Relaxed structures: Os(0001) on WC-ended W2C(110) (ζ-Fe2N structure)

The metal film is strained to fit the substrate, and the learned potential PET-MAD placed it. DFT then relaxed the substrate's upper half and the film's two nearest planes, with the rest of the film rigid.

The substrate's slab alone (36 C and 72 W atoms), relaxed in r2SCAN+rVV10:
108
Lattice="-7.6788 5.1952 0 -7.6788 -10.3903 0 0 0 29.5398" pbc="T T F"
C -14.22 -3.981 5.5
C -6.541 -3.981 5.5
C -10.38 -3.813 5.501
C -6.541 1.214 5.5
C -10.38 1.382 5.501
C -2.702 1.382 5.501
W -8.481 -9.811 5.801
W -8.481 -4.616 5.801
W -12.321 -3.177 5.8
W -4.642 -3.177 5.8
W -8.481 0.579 5.801
W -4.642 2.018 5.8
C -11.707 -6.5 6.342
C -7.867 -6.488 6.342
C -11.707 -1.305 6.342
C -7.867 -1.293 6.342
C -4.028 -1.305 6.342
C -7.867 3.902 6.342
W -9.785 -7.328 6.637
W -13.625 -5.66 6.638
W -5.946 -5.66 6.638
W -9.785 -2.133 6.637
W -2.106 -2.133 6.637
W -5.946 -0.465 6.638
W -7.132 -8.162 7.411
W -10.972 -4.827 7.41
W -7.132 -2.967 7.411
W -10.972 0.368 7.41
W -3.293 0.368 7.41
W -7.132 2.228 7.411
W -12.086 -7.373 8.35
W -8.247 -5.615 8.35
W -12.086 -2.178 8.35
W -4.407 -2.178 8.35
W -8.247 -0.42 8.35
W -0.568 -0.42 8.35
W -9.476 -8.198 9.237
W -13.316 -4.79 9.237
W -5.637 -4.79 9.237
W -9.476 -3.002 9.237
W -5.637 0.405 9.237
W -9.476 2.193 9.237
C -7.544 -9.065 9.292
C -11.383 -3.923 9.292
C -7.544 -3.87 9.292
C -3.704 -3.923 9.292
C -7.544 1.325 9.292
C -3.705 1.272 9.292
W -6.804 -7.371 10.249
C -12.554 -6.494 10.202
C -8.715 -6.494 10.202
C -4.875 -6.494 10.202
W -10.644 -5.617 10.249
W -6.804 -2.176 10.249
C -8.715 -1.299 10.202
C -4.875 -1.299 10.202
C -1.036 -1.299 10.202
W -10.644 -0.421 10.249
W -2.965 -0.421 10.249
W -6.804 3.019 10.249
W -7.962 -9.984 11.168
W -7.962 -4.789 11.168
W -11.801 -3.004 11.168
W -4.122 -3.004 11.168
W -7.962 0.406 11.168
W -4.122 2.191 11.168
W -9.272 -7.364 12.062
W -13.111 -5.625 12.063
W -5.433 -5.625 12.063
W -9.272 -2.169 12.062
W -5.433 -0.43 12.063
W -9.272 3.026 12.062
C -8.489 -9.106 12.962
W -6.566 -8.114 13.004
W -10.406 -4.874 13.006
C -12.329 -3.883 12.962
C -8.489 -3.911 12.962
C -4.65 -3.883 12.962
W -6.566 -2.918 13.004
W -10.406 0.321 13.006
W -2.727 0.321 13.006
C -8.489 1.284 12.962
C -4.65 1.313 12.962
W -6.566 2.277 13.004
W -11.501 -7.367 13.973
W -7.659 -5.619 13.975
W -11.501 -2.172 13.973
W -3.822 -2.172 13.973
W -7.659 -0.424 13.975
W -7.659 4.771 13.975
W -9.084 -8.265 14.719
W -12.923 -4.722 14.721
W -5.245 -4.722 14.721
W -9.084 -3.07 14.719
W -5.245 0.473 14.721
W -9.084 2.125 14.719
W -6.266 -7.325 15.489
W -10.107 -5.668 15.486
W -6.266 -2.13 15.489
W -10.107 -0.473 15.486
W -2.429 -0.473 15.486
W -6.266 3.065 15.489
C -8.322 -6.655 15.747
C -12.165 -6.334 15.748
C -8.322 -1.46 15.747
C -12.165 -1.139 15.748
C -4.486 -1.139 15.748
C -8.322 3.735 15.747

The strained film alone (76 Os atoms), relaxed in r2SCAN+rVV10:
76
Lattice="-7.6788 5.1952 0 -7.6788 -10.3903 0 0 0 29.5398" pbc="T T F"
Os -7.225 -8.051 18.088
Os -9.65 -7.231 18.088
Os -12.075 -6.411 18.088
Os -5.205 -6.137 18.088
Os -14.5 -5.59 18.088
Os -7.629 -5.317 18.088
Os -10.054 -4.497 18.088
Os -3.184 -4.223 18.088
Os -12.479 -3.676 18.088
Os -5.609 -3.403 18.088
Os -8.034 -2.583 18.088
Os -10.459 -1.762 18.088
Os -3.588 -1.489 18.088
Os -6.013 -0.669 18.088
Os -8.438 0.152 18.088
Os -1.567 0.425 18.088
Os -3.992 1.245 18.088
Os -6.417 2.066 18.088
Os -8.842 2.886 18.088
Os -8.723 -8.468 20.19
Os -11.148 -7.648 20.19
Os -6.702 -6.554 20.19
Os -9.127 -5.734 20.19
Os -11.552 -4.913 20.19
Os -4.681 -4.64 20.19
Os -13.977 -4.093 20.19
Os -7.106 -3.82 20.19
Os -9.531 -2.999 20.19
Os -2.66 -2.726 20.19
Os -11.956 -2.179 20.19
Os -5.085 -1.906 20.19
Os -7.51 -1.085 20.19
Os -0.64 -0.812 20.19
Os -9.935 -0.265 20.19
Os -3.065 0.008 20.19
Os -5.49 0.829 20.19
Os -7.914 1.649 20.19
Os -5.894 3.563 20.19
Os -7.232 -8.062 22.354
Os -9.657 -7.241 22.354
Os -12.082 -6.421 22.354
Os -5.211 -6.148 22.354
Os -14.507 -5.601 22.354
Os -7.636 -5.327 22.354
Os -10.061 -4.507 22.354
Os -3.191 -4.234 22.354
Os -12.486 -3.687 22.354
Os -5.616 -3.413 22.354
Os -8.04 -2.593 22.354
Os -10.465 -1.773 22.354
Os -3.595 -1.499 22.354
Os -6.02 -0.679 22.354
Os -8.445 0.141 22.354
Os -1.574 0.415 22.354
Os -3.999 1.235 22.354
Os -6.424 2.055 22.354
Os -8.849 2.876 22.354
Os -8.714 -8.426 24.51
Os -11.139 -7.606 24.51
Os -6.693 -6.512 24.51
Os -9.118 -5.692 24.51
Os -11.543 -4.871 24.51
Os -4.673 -4.598 24.51
Os -13.968 -4.051 24.51
Os -7.098 -3.778 24.51
Os -9.522 -2.957 24.51
Os -2.652 -2.684 24.51
Os -11.947 -2.137 24.51
Os -5.077 -1.864 24.51
Os -7.502 -1.044 24.51
Os -0.631 -0.77 24.51
Os -9.927 -0.223 24.51
Os -3.056 0.05 24.51
Os -5.481 0.87 24.51
Os -7.906 1.691 24.51
Os -5.885 3.605 24.51
